Relaxed structures: P42/n Nb3Si(100) on P-3m1 Sb2Te(0001)

3 cells of Nb3Si(100) on 10 of Sb2Te(0001), with [01-1] along [5-4-10]; the film is strained by +2.9% and −1.4% in the plane and −0.7% along its normal. The learned potential PET-MAD placed the film on the substrate, for up to three pairs of terminations. DFT then relaxed up to 6 Å on each side of the interface, with the rest of the substrate held and the rest of the film rigid, and the same atoms of each slab alone.

The interface (108 Nb, 60 Sb, 36 Si and 30 Te atoms), relaxed in r2SCAN+rVV10:
234
Lattice="-2.1579 11.2126 0 -12.9472 -7.4751 0 0 0 44.8" pbc="T T F"
Te -12.947 -4.982 6.957
Te -8.631 -4.982 6.957
Te -10.789 -1.245 6.957
Te -6.473 -1.245 6.957
Te -2.158 -1.245 6.957
Te -12.947 2.493 6.957
Te -8.631 2.493 6.957
Te -4.315 2.493 6.957
Te -6.473 6.23 6.957
Te -2.158 6.23 6.957
Sb -10.785 -6.225 8.635
Sb -12.943 -2.487 8.635
Sb -8.627 -2.487 8.635
Sb -4.311 -2.487 8.635
Sb -10.785 1.25 8.635
Sb -6.469 1.25 8.635
Sb -2.153 1.25 8.635
Sb -8.627 4.988 8.635
Sb -4.311 4.988 8.635
Sb -2.153 8.726 8.635
Te -10.789 -3.736 10.598
Te -6.473 -3.736 10.598
Te -12.947 0.002 10.598
Te -8.631 0.002 10.598
Te -4.315 0.002 10.598
Te 0.001 0.002 10.598
Te -10.789 3.739 10.598
Te -6.473 3.739 10.598
Te -2.157 3.739 10.598
Te -4.315 7.477 10.598
Sb -12.947 -4.983 12.517
Sb -8.631 -4.983 12.517
Sb -10.789 -1.246 12.517
Sb -6.474 -1.246 12.517
Sb -2.158 -1.246 12.517
Sb -12.947 2.492 12.517
Sb -8.632 2.492 12.517
Sb -4.316 2.492 12.517
Sb -6.474 6.229 12.517
Sb -2.158 6.229 12.517
Te -10.789 -6.229 14.208
Te -12.947 -2.492 14.208
Te -8.632 -2.492 14.208
Te -4.316 -2.492 14.208
Te -10.789 1.246 14.208
Te -6.474 1.246 14.208
Te -2.158 1.246 14.208
Te -8.632 4.983 14.208
Te -4.316 4.983 14.208
Te -2.158 8.721 14.208
Sb -10.789 -3.738 16.759
Sb -6.474 -3.737 16.759
Sb -12.947 0 16.759
Sb -8.632 0 16.759
Sb -4.316 0 16.759
Sb 0 0 16.759
Sb -10.789 3.738 16.759
Sb -6.474 3.737 16.759
Sb -2.158 3.737 16.759
Sb -4.316 7.475 16.759
Sb -12.959 -4.963 18.248
Sb -10.788 6.212 18.238
Sb -10.747 -1.252 18.292
Sb -2.166 -1.234 18.312
Sb -12.917 2.493 18.297
Sb -8.661 2.495 18.267
Sb -4.286 2.485 18.335
Sb -6.418 6.228 18.315
Sb -2.187 6.221 18.34
Sb -6.484 -1.134 18.422
Sb -6.578 1.463 20.45
Sb -11.223 0.74 20.459
Sb -2.337 1.109 20.464
Sb -4.229 4.794 20.502
Sb -8.699 -2.163 20.626
Sb -8.852 6.84 20.569
Sb -6.344 8.473 20.678
Sb -12.108 -6.116 21.34
Sb -14.341 0.611 21.315
Sb -10.049 3.75 21.524
Sb -4.619 0.073 21.926
Sb -9.803 -4.756 22.18
Sb -8.836 1.106 22.235
Sb -2.097 3.501 22.247
Sb -7.026 4.735 22.296
Sb -3.855 7.166 22.424
Sb -11.598 -1.342 22.607
Sb -6.574 -2.395 22.845
Sb -12.521 2.527 22.823
Sb -1.171 -0.496 22.895
Nb -12.351 -4.005 23.402
Nb -9.437 5.962 23.388
Nb -4.409 4.61 23.451
Nb -1.343 6.101 23.5
Nb -6.463 7.318 23.515
Nb -9.275 -2.463 23.609
Si -6.238 2.892 24.059
Nb -11.863 -6.764 24.242
Nb -3.865 1.86 24.229
Nb -8.911 3.196 24.262
Si -1.246 1.866 24.364
Si -11.341 4.412 24.391
Nb -1.927 8.848 24.442
Nb -4.813 -1.092 24.68
Si -12.502 0.139 24.712
Nb -9.843 0.114 24.698
Si -4.642 8.861 24.659
Si -7.466 -0.978 24.86
Nb -9.86 -4.52 25.267
Nb -1.886 4.182 25.282
Nb -6.936 5.266 25.284
Nb -3.906 6.48 25.365
Nb -6.83 -3.486 25.51
Nb -11.904 -2.286 25.507
Nb -2.017 -0.113 25.814
Nb -7.047 1.286 25.847
Nb -12.095 2.383 25.807
Nb -4.794 3.561 26.299
Nb -12.724 -5.156 26.436
Si -14.585 3.132 26.444
Nb -9.843 4.809 26.424
Si -4.517 0.75 26.461
Si -9.571 1.993 26.465
Nb -9.112 -1.771 26.64
Nb -14.154 -0.449 26.583
Nb -6.219 8.157 26.579
Nb -6.319 -1.096 27.349
Nb -11.4 0.142 27.321
Nb -3.473 8.803 27.276
Si -10.871 -3.662 27.444
Si -2.976 5.094 27.401
Si -7.977 6.294 27.412
Nb -2.638 2.227 27.485
Nb -12.72 4.696 27.476
Nb -7.699 3.452 27.554
Nb -8.353 -4.132 28.016
Nb -13.399 -2.861 28.013
Nb -5.484 5.82 27.998
Nb -3.595 -0.713 28.471
Nb -8.65 0.538 28.483
Nb -13.673 1.793 28.527
Nb -0.562 0.435 28.6
Nb -5.59 1.728 28.607
Nb -10.654 2.946 28.616
Si -7.953 -1.878 29.203
Si -12.988 -0.632 29.203
Si -5.076 8.089 29.203
Nb -5.57 -3.092 29.292
Nb -10.605 -1.847 29.292
Nb -2.693 6.874 29.292
Nb -11.508 -4.74 29.642
Nb -3.596 3.981 29.642
Nb -8.631 5.227 29.642
Si -1.273 2.747 29.744
Si -6.308 3.993 29.744
Si -11.343 5.239 29.744
Nb -6.174 -0.197 30.318
Nb -11.209 1.048 30.318
Nb -3.297 9.769 30.318
Nb -3.134 0.994 30.475
Nb -8.169 2.24 30.475
Nb -13.204 3.485 30.475
Nb -8.304 -3.849 30.942
Nb -13.339 -2.603 30.942
Nb -5.427 6.118 30.942
Nb -3.905 -2.037 31.413
Nb -8.94 -0.791 31.413
Nb -13.975 0.455 31.413
Si -10.742 -3.075 31.55
Si -2.83 5.646 31.55
Si -7.865 6.892 31.55
Nb -13.18 -6.098 31.641
Nb -5.268 2.623 31.641
Nb -10.303 3.869 31.641
Nb -10.177 -5.545 32.364
Nb -2.265 3.175 32.364
Nb -7.3 4.421 32.364
Si -4.708 0.149 32.454
Si -9.743 1.395 32.454
Si -14.778 2.641 32.454
Nb -6.505 -2.131 32.59
Nb -11.54 -0.885 32.59
Nb -3.627 7.836 32.59
Nb -2.099 -0.288 33.099
Nb -7.134 0.958 33.099
Nb -12.169 2.204 33.099
Nb -12.352 -3.946 33.51
Nb -4.44 4.775 33.51
Nb -9.475 6.021 33.51
Nb -9.257 -2.672 33.661
Nb -1.345 6.049 33.661
Nb -6.38 7.295 33.661
Nb -4.002 1.81 34.424
Si -1.314 1.817 34.373
Nb -9.037 3.056 34.424
Si -6.349 3.063 34.373
Nb -14.072 4.302 34.424
Si -11.384 4.309 34.373
Si -7.449 -1.026 34.751
Nb -4.806 -1.043 34.754
Si -12.484 0.22 34.751
Nb -9.841 0.202 34.754
Si -4.572 8.941 34.751
Nb -1.928 8.923 34.754
Nb -9.838 -4.515 35.328
Nb -1.926 4.206 35.328
Nb -6.961 5.451 35.328
Nb -6.817 -3.461 35.411
Nb -11.852 -2.215 35.411
Nb -3.94 6.506 35.411
Nb -1.964 -0.129 36.077
Nb -6.999 1.117 36.077
Nb -12.034 2.363 36.077
Nb -12.73 -5.081 36.421
Nb -4.818 3.64 36.421
Nb -9.853 4.886 36.421
Nb -9.043 -1.788 36.597
Nb -14.078 -0.543 36.597
Nb -6.166 8.178 36.597
Si -4.468 0.653 36.829
Si -9.502 1.899 36.829
Si -14.538 3.145 36.829
Nb -6.312 -1.589 37.183
Nb -11.347 -0.344 37.183
Nb -2.459 2.472 37.163
Nb -7.494 3.718 37.163
Nb -12.529 4.963 37.163
Nb -3.435 8.377 37.183
Si -10.877 -3.485 37.647
Si -2.965 5.235 37.647
Si -8 6.481 37.647
Nb -8.342 -4.019 37.88
Nb -13.377 -2.773 37.88
Nb -5.465 5.948 37.88

The strained slab of P42/n Nb3Si(100) alone (108 Nb and 36 Si atoms), relaxed in r2SCAN+rVV10:
144
Lattice="-2.1579 11.2126 0 -12.9472 -7.4751 0 0 0 28" pbc="T T F"
Nb -12.17 -4.242 6.941
Nb -4.257 4.479 6.942
Nb -9.293 5.726 6.942
Nb -9.23 -2.644 7.014
Nb -1.318 6.077 7.013
Nb -6.354 7.324 7.014
Si -1.418 1.787 7.222
Si -6.454 3.033 7.223
Si -11.488 4.279 7.222
Nb -11.998 -6.777 7.464
Nb -4.086 1.944 7.463
Nb -9.121 3.19 7.463
Si -7.335 -1.067 7.82
Si -12.37 0.179 7.821
Si -4.458 8.9 7.821
Nb -4.702 -1.196 8.021
Nb -9.737 0.05 8.021
Nb -1.825 8.771 8.021
Nb -9.761 -4.63 8.46
Nb -1.848 4.091 8.461
Nb -6.883 5.338 8.46
Nb -3.936 6.442 8.55
Nb -6.813 -3.524 8.55
Nb -11.848 -2.279 8.55
Nb -2.023 -0.037 8.984
Nb -7.058 1.208 8.984
Nb -12.093 2.455 8.984
Nb -12.759 -5.197 9.552
Nb -4.847 3.523 9.552
Nb -9.882 4.769 9.552
Si -4.545 0.741 9.668
Si -9.579 1.987 9.668
Si -14.615 3.232 9.668
Nb -9.057 -1.802 9.775
Nb -14.092 -0.556 9.776
Nb -6.18 8.165 9.776
Nb -6.315 -1.132 10.518
Nb -11.35 0.114 10.518
Nb -3.438 8.835 10.518
Si -10.902 -3.655 10.587
Si -2.989 5.066 10.587
Si -8.024 6.312 10.587
Nb -2.675 2.191 10.722
Nb -7.709 3.437 10.722
Nb -12.744 4.683 10.722
Nb -8.383 -4.16 11.193
Nb -13.418 -2.914 11.193
Nb -5.506 5.807 11.193
Nb -3.605 -0.73 11.664
Nb -8.64 0.516 11.664
Nb -13.675 1.762 11.664
Nb -0.586 0.45 11.811
Nb -5.621 1.696 11.811
Nb -10.656 2.942 11.811
Si -7.945 -1.896 12.393
Si -12.98 -0.65 12.393
Si -5.068 8.071 12.393
Nb -5.562 -3.111 12.482
Nb -10.597 -1.865 12.482
Nb -2.685 6.856 12.482
Nb -11.5 -4.758 12.833
Nb -3.588 3.963 12.833
Nb -8.623 5.208 12.833
Si -1.265 2.729 12.934
Si -6.3 3.975 12.934
Si -11.335 5.22 12.934
Nb -6.166 -0.216 13.508
Nb -11.201 1.03 13.508
Nb -3.289 9.751 13.508
Nb -3.126 0.975 13.665
Nb -8.161 2.221 13.665
Nb -13.196 3.467 13.665
Nb -8.296 -3.868 14.132
Nb -13.331 -2.622 14.132
Nb -5.419 6.099 14.132
Nb -3.897 -2.056 14.603
Nb -8.932 -0.81 14.603
Nb -13.967 0.436 14.603
Si -10.734 -3.094 14.74
Si -2.822 5.628 14.74
Si -7.857 6.873 14.74
Nb -13.173 -6.116 14.832
Nb -5.26 2.605 14.832
Nb -10.295 3.851 14.832
Nb -10.169 -5.564 15.554
Si -4.7 0.131 15.645
Si -9.735 1.376 15.645
Si -14.77 2.622 15.645
Nb -2.257 3.157 15.554
Nb -7.292 4.403 15.554
Nb -6.497 -2.149 15.781
Nb -11.532 -0.903 15.781
Nb -3.619 7.818 15.781
Nb -2.091 -0.306 16.29
Nb -7.126 0.939 16.29
Nb -12.161 2.185 16.29
Nb -12.345 -3.964 16.701
Nb -4.432 4.757 16.701
Nb -9.467 6.003 16.701
Nb -9.249 -2.69 16.851
Nb -1.337 6.031 16.851
Nb -6.372 7.276 16.851
Nb -3.994 1.791 17.614
Si -1.306 1.799 17.563
Nb -9.029 3.037 17.614
Si -6.341 3.045 17.563
Nb -14.064 4.283 17.614
Si -11.376 4.29 17.563
Nb -4.798 -1.062 17.944
Si -7.441 -1.044 17.941
Si -12.476 0.202 17.941
Nb -9.833 0.184 17.944
Si -4.564 8.923 17.941
Nb -1.921 8.905 17.944
Nb -9.83 -4.534 18.518
Nb -1.918 4.187 18.518
Nb -6.953 5.433 18.518
Nb -6.809 -3.479 18.602
Nb -11.844 -2.233 18.602
Nb -3.932 6.488 18.602
Nb -1.956 -0.147 19.267
Nb -6.991 1.098 19.267
Nb -12.026 2.344 19.267
Nb -12.723 -5.099 19.612
Nb -4.81 3.622 19.612
Nb -9.845 4.867 19.612
Nb -9.035 -1.807 19.787
Nb -14.07 -0.561 19.787
Nb -6.158 8.16 19.787
Si -4.46 0.634 20.019
Si -9.495 1.88 20.019
Si -14.53 3.126 20.019
Nb -6.304 -1.608 20.373
Nb -11.339 -0.362 20.373
Nb -2.451 2.453 20.353
Nb -7.486 3.699 20.353
Nb -12.521 4.945 20.353
Nb -3.427 8.359 20.373
Si -10.87 -3.504 20.837
Si -2.957 5.217 20.837
Si -7.992 6.463 20.837
Nb -8.335 -4.038 21.07
Nb -13.37 -2.792 21.07
Nb -5.457 5.929 21.07

The interface (108 Nb, 60 Sb, 36 Si and 30 Te atoms), relaxed in r2SCAN+rVV10:
234
Lattice="-2.1579 11.2126 0 -12.9472 -7.4751 0 0 0 44.8" pbc="T T F"
Te -12.947 -4.982 6.972
Te -8.631 -4.982 6.972
Te -10.789 -1.245 6.972
Te -6.473 -1.245 6.972
Te -2.158 -1.245 6.972
Te -12.947 2.493 6.972
Te -8.631 2.493 6.972
Te -4.315 2.493 6.972
Te -6.473 6.23 6.972
Te -2.158 6.23 6.972
Sb -10.785 -6.225 8.651
Sb -12.943 -2.487 8.651
Sb -8.627 -2.487 8.651
Sb -4.311 -2.487 8.651
Sb -10.785 1.25 8.651
Sb -6.469 1.25 8.651
Sb -2.153 1.25 8.651
Sb -8.627 4.988 8.651
Sb -4.311 4.988 8.651
Sb -2.153 8.726 8.651
Te -10.789 -3.736 10.614
Te -6.473 -3.736 10.614
Te -12.947 0.002 10.614
Te -8.631 0.002 10.614
Te -4.315 0.002 10.614
Te 0.001 0.002 10.614
Te -10.789 3.739 10.614
Te -6.473 3.739 10.614
Te -2.157 3.739 10.614
Te -4.315 7.477 10.614
Sb -12.947 -4.983 12.533
Sb -8.631 -4.983 12.533
Sb -10.789 -1.246 12.533
Sb -6.474 -1.246 12.533
Sb -2.158 -1.246 12.533
Sb -12.947 2.492 12.533
Sb -8.632 2.492 12.533
Sb -4.316 2.492 12.533
Sb -6.474 6.229 12.533
Sb -2.158 6.229 12.533
Te -10.789 -6.229 14.224
Te -12.947 -2.492 14.224
Te -8.632 -2.492 14.224
Te -4.316 -2.492 14.224
Te -10.789 1.246 14.224
Te -6.474 1.246 14.224
Te -2.158 1.246 14.224
Te -8.632 4.983 14.224
Te -4.316 4.983 14.224
Te -2.158 8.721 14.224
Sb -10.789 -3.738 16.775
Sb -6.474 -3.737 16.775
Sb -12.947 0 16.775
Sb -8.632 0 16.775
Sb -4.316 0 16.775
Sb 0 0 16.775
Sb -10.789 3.738 16.775
Sb -6.474 3.737 16.775
Sb -2.158 3.737 16.775
Sb -4.316 7.475 16.775
Sb -12.93 -4.975 18.253
Sb -10.757 -1.259 18.314
Sb -6.442 -1.243 18.321
Sb -2.16 -1.227 18.335
Sb -12.966 2.52 18.288
Sb -8.635 2.479 18.277
Sb -4.315 2.482 18.28
Sb -6.485 6.224 18.35
Sb -2.141 6.223 18.296
Sb -8.674 -5.007 18.362
Sb -11.112 -6.083 20.482
Sb -8.467 -2.307 20.547
Sb -1.915 8.466 20.625
Sb -4.085 -2.337 20.655
Sb -1.411 0.841 21.105
Sb -6.692 1.943 21.124
Sb -10.888 3.314 21.067
Sb -8.15 4.519 21.138
Sb -12.045 0.371 21.199
Sb -3.102 3.358 21.263
Sb -13.718 -2.379 21.641
Sb -10.843 -3.416 21.696
Sb -3.887 6.519 22.135
Sb -6.398 -3.622 22.168
Sb -9.109 0.844 22.317
Sb -4.102 -0.014 22.383
Sb -14.058 2.866 22.623
Sb -5.786 3.875 23.17
Nb -13.904 -0.192 23.32
Sb -0.631 2.558 23.325
Sb -10.821 5.164 23.258
Nb -8.828 -1.764 23.354
Nb -5.953 8.373 23.45
Nb -11.528 2.036 23.73
Si -11.291 -0.778 23.974
Nb -1.581 -0.343 23.993
Nb -6.637 0.853 24.001
Si -6.287 -1.825 24.056
Nb -2.901 4.377 24.085
Nb -7.956 5.541 24.123
Si -3.39 8.183 24.059
Nb -10.831 -4.4 24.382
Nb -13.147 -2.475 24.918
Si -9.625 3.482 24.942
Nb -8.006 -3.813 25.002
Si -4.602 2.309 24.982
Nb -5.155 6.175 24.956
Si -12.497 -6.495 25.098
Nb -9.417 0.721 25.142
Nb -4.385 -0.497 25.184
Nb -14.447 1.974 25.249
Nb -2.154 1.861 25.631
Nb -7.164 3.112 25.612
Nb -12.172 4.323 25.631
Nb -10.39 -2.191 26.088
Nb -12.31 0.324 26.135
Nb -2.431 6.591 26.055
Nb -7.5 7.815 26.068
Nb -7.342 -0.982 26.225
Nb -4.474 9.011 26.215
Si -9.674 -4.6 26.837
Si -1.77 4.171 26.786
Si -6.806 5.398 26.789
Nb -12.35 -4.539 26.898
Nb -4.408 4.188 26.877
Nb -9.443 5.396 26.878
Nb -0.327 0.038 27.311
Nb -5.334 1.306 27.258
Nb -10.366 2.541 27.252
Si -3.02 0.061 27.384
Si -8.043 1.297 27.361
Si -13.071 2.539 27.399
Nb -7.902 -2.896 27.934
Nb -12.918 -1.626 27.905
Nb -5.019 7.08 27.921
Nb -4.855 -1.714 28.066
Nb -9.886 -0.481 28.055
Nb -1.966 8.232 28.07
Nb -2.091 2.182 28.541
Nb -7.123 3.413 28.533
Nb -12.155 4.652 28.565
Nb -10.647 -3.488 29.017
Nb -2.735 5.233 29.017
Nb -7.77 6.479 29.017
Si -12.449 -5.772 29.153
Nb -6.975 -0.073 29.245
Nb -12.01 1.173 29.245
Si -4.537 2.949 29.153
Si -9.572 4.195 29.153
Nb -4.098 9.893 29.245
Nb -3.972 0.479 29.967
Nb -9.007 1.725 29.967
Nb -14.042 2.97 29.967
Si -6.415 -2.548 30.058
Si -11.45 -1.302 30.058
Si -3.538 7.419 30.058
Nb -13.247 -3.581 30.194
Nb -5.335 5.14 30.194
Nb -10.37 6.385 30.194
Nb -8.853 -1.765 30.663
Nb -13.888 -0.52 30.663
Nb -5.976 8.201 30.663
Nb -1.075 0.862 31.134
Nb -6.11 2.108 31.134
Nb -11.145 3.353 31.134
Nb -10.977 -5.424 31.287
Nb -3.065 3.297 31.287
Nb -8.1 4.543 31.287
Si -2.934 -0.892 31.865
Si -7.97 0.354 31.865
Si -13.005 1.6 31.865
Nb -5.649 -0.881 31.961
Nb -10.684 0.365 31.961
Nb -2.772 9.086 31.961
Nb -6.545 -3.772 32.319
Nb -11.58 -2.526 32.319
Nb -3.668 6.195 32.319
Si -9.202 -3.742 32.402
Si -1.29 4.979 32.402
Si -6.325 6.225 32.402
Nb -3.621 1.38 33
Nb -8.656 2.625 33
Nb -13.691 3.871 33
Nb -0.603 2.559 33.126
Nb -5.638 3.805 33.126
Nb -10.673 5.05 33.126
Nb -8.748 -1.489 33.584
Nb -13.784 -0.243 33.584
Nb -5.871 8.478 33.584
Nb -1.528 -0.368 34.076
Nb -6.563 0.878 34.076
Nb -11.598 2.124 34.076
Si -6.232 -1.976 34.189
Si -11.267 -0.73 34.189
Si -3.355 7.991 34.189
Nb -10.819 -4.488 34.302
Nb -2.907 4.233 34.302
Nb -7.942 5.478 34.302
Nb -8.072 -3.841 35.016
Nb -13.107 -2.595 35.016
Nb -5.195 6.126 35.016
Si -12.621 -6.362 35.131
Si -4.708 2.359 35.131
Si -9.744 3.605 35.131
Nb -4.375 -0.439 35.227
Nb -9.41 0.807 35.227
Nb -14.445 2.053 35.227
Nb -2.184 1.913 35.817
Nb -7.219 3.159 35.817
Nb -12.254 4.405 35.817
Nb -10.32 -2.108 36.202
Nb -2.408 6.613 36.202
Nb -7.443 7.859 36.202
Nb -7.333 -1.01 36.322
Nb -12.368 0.235 36.322
Nb -4.456 8.956 36.322
Nb -12.428 -4.457 36.833
Nb -4.516 4.264 36.833
Nb -9.551 5.51 36.833
Si -9.784 -4.554 36.999
Si -1.872 4.167 36.999
Si -6.907 5.412 36.999
Nb -5.165 1.113 37.314
Nb -10.2 2.359 37.314
Nb -2.288 11.08 37.314
Si -2.794 0.065 37.522
Si -7.829 1.31 37.522
Si -12.864 2.556 37.522
Nb -7.838 -2.982 37.764
Nb -12.873 -1.736 37.764
Nb -4.961 6.985 37.764
Nb -4.848 -1.519 37.872
Nb -9.883 -0.273 37.872
Nb -1.971 8.448 37.872

The strained slab of P42/n Nb3Si(100) alone (108 Nb and 36 Si atoms), relaxed in r2SCAN+rVV10:
144
Lattice="-2.1579 11.2126 0 -12.9472 -7.4751 0 0 0 28" pbc="T T F"
Nb -8.843 -1.582 6.907
Nb -13.875 -0.327 6.907
Nb -5.966 8.385 6.906
Si -6.299 -2.002 7.137
Si -11.332 -0.757 7.137
Si -3.424 7.957 7.137
Nb -10.898 -4.21 7.666
Nb -1.747 -0.597 7.715
Nb -6.778 0.652 7.715
Nb -11.814 1.895 7.714
Nb -2.977 4.528 7.664
Nb -8.019 5.761 7.666
Si -12.625 -6.373 7.986
Si -4.711 2.355 7.985
Si -9.748 3.595 7.986
Nb -8.063 -3.808 8.191
Nb -13.096 -2.56 8.19
Nb -5.19 6.158 8.192
Nb -4.42 -0.525 8.381
Nb -9.453 0.718 8.383
Nb -14.492 1.961 8.384
Nb -2.161 2.001 8.708
Nb -7.197 3.246 8.709
Nb -12.232 4.492 8.709
Nb -10.314 -2.162 9.345
Nb -2.402 6.561 9.348
Nb -7.438 7.805 9.346
Nb -7.298 -1.101 9.509
Nb -12.333 0.144 9.508
Nb -4.423 8.864 9.508
Nb -12.312 -4.577 10.05
Nb -4.399 4.146 10.049
Nb -9.435 5.39 10.049
Si -9.663 -4.585 10.061
Si -1.75 4.137 10.059
Si -6.787 5.382 10.062
Si -2.892 0.058 10.429
Nb -0.224 0.056 10.416
Si -7.927 1.304 10.431
Nb -5.258 1.304 10.415
Si -12.963 2.549 10.43
Nb -10.294 2.549 10.416
Nb -7.871 -2.906 11.156
Nb -12.905 -1.66 11.155
Nb -4.995 7.061 11.156
Nb -4.79 -1.67 11.305
Nb -9.823 -0.425 11.305
Nb -1.911 8.296 11.305
Nb -2.091 2.147 11.716
Nb -7.126 3.391 11.717
Nb -12.162 4.637 11.717
Nb -10.625 -3.474 12.217
Nb -2.713 5.247 12.217
Nb -7.748 6.493 12.217
Si -12.427 -5.758 12.354
Nb -6.953 -0.059 12.445
Nb -11.988 1.187 12.445
Si -4.515 2.963 12.354
Si -9.55 4.209 12.354
Nb -4.076 9.908 12.445
Nb -3.95 0.493 13.168
Nb -8.985 1.739 13.168
Nb -14.02 2.984 13.168
Si -6.393 -2.534 13.258
Si -11.428 -1.288 13.258
Si -3.516 7.433 13.258
Nb -13.225 -3.567 13.394
Nb -5.312 5.154 13.394
Nb -10.347 6.399 13.394
Nb -8.831 -1.751 13.864
Nb -13.866 -0.506 13.864
Nb -5.954 8.215 13.864
Nb -1.053 0.876 14.334
Nb -6.088 2.122 14.334
Nb -11.123 3.367 14.334
Nb -10.955 -5.41 14.488
Nb -3.042 3.311 14.488
Nb -8.078 4.557 14.488
Si -2.912 -0.878 15.066
Si -7.948 0.368 15.066
Si -12.982 1.614 15.066
Nb -5.627 -0.867 15.161
Nb -10.662 0.379 15.161
Nb -2.75 9.1 15.161
Nb -6.523 -3.758 15.52
Nb -11.558 -2.512 15.52
Nb -3.646 6.209 15.52
Si -9.18 -3.728 15.602
Si -1.268 4.993 15.602
Si -6.303 6.239 15.602
Nb -3.599 1.394 16.2
Nb -8.634 2.639 16.2
Nb -13.669 3.885 16.2
Nb -0.581 2.573 16.327
Nb -5.616 3.819 16.327
Nb -10.651 5.064 16.327
Nb -8.726 -1.475 16.784
Nb -13.761 -0.229 16.784
Nb -5.849 8.492 16.784
Nb -1.506 -0.354 17.277
Nb -6.541 0.892 17.277
Nb -11.576 2.138 17.277
Si -6.21 -1.962 17.389
Si -11.245 -0.716 17.389
Si -3.333 8.005 17.389
Nb -10.797 -4.474 17.502
Nb -2.885 4.247 17.502
Nb -7.92 5.492 17.502
Nb -8.05 -3.827 18.216
Nb -13.085 -2.581 18.216
Nb -5.173 6.14 18.216
Si -12.598 -6.348 18.332
Si -4.686 2.373 18.332
Si -9.721 3.619 18.332
Nb -4.353 -0.425 18.427
Nb -9.388 0.821 18.427
Nb -14.423 2.067 18.427
Nb -2.162 1.927 19.017
Nb -7.197 3.173 19.017
Nb -12.232 4.419 19.017
Nb -10.298 -2.094 19.402
Nb -2.386 6.627 19.402
Nb -7.421 7.873 19.402
Nb -7.311 -0.996 19.522
Nb -12.346 0.249 19.522
Nb -4.434 8.97 19.522
Nb -12.406 -4.443 20.033
Nb -4.494 4.278 20.033
Nb -9.529 5.524 20.033
Si -9.762 -4.54 20.199
Si -1.85 4.18 20.199
Si -6.885 5.426 20.199
Nb -5.143 1.127 20.514
Nb -10.178 2.373 20.514
Nb -2.266 11.094 20.514
Si -2.772 0.079 20.722
Si -7.807 1.324 20.722
Si -12.842 2.57 20.722
Nb -7.816 -2.968 20.964
Nb -12.851 -1.722 20.964
Nb -4.939 6.999 20.964
Nb -4.826 -1.505 21.072
Nb -9.861 -0.259 21.072
Nb -1.949 8.462 21.072
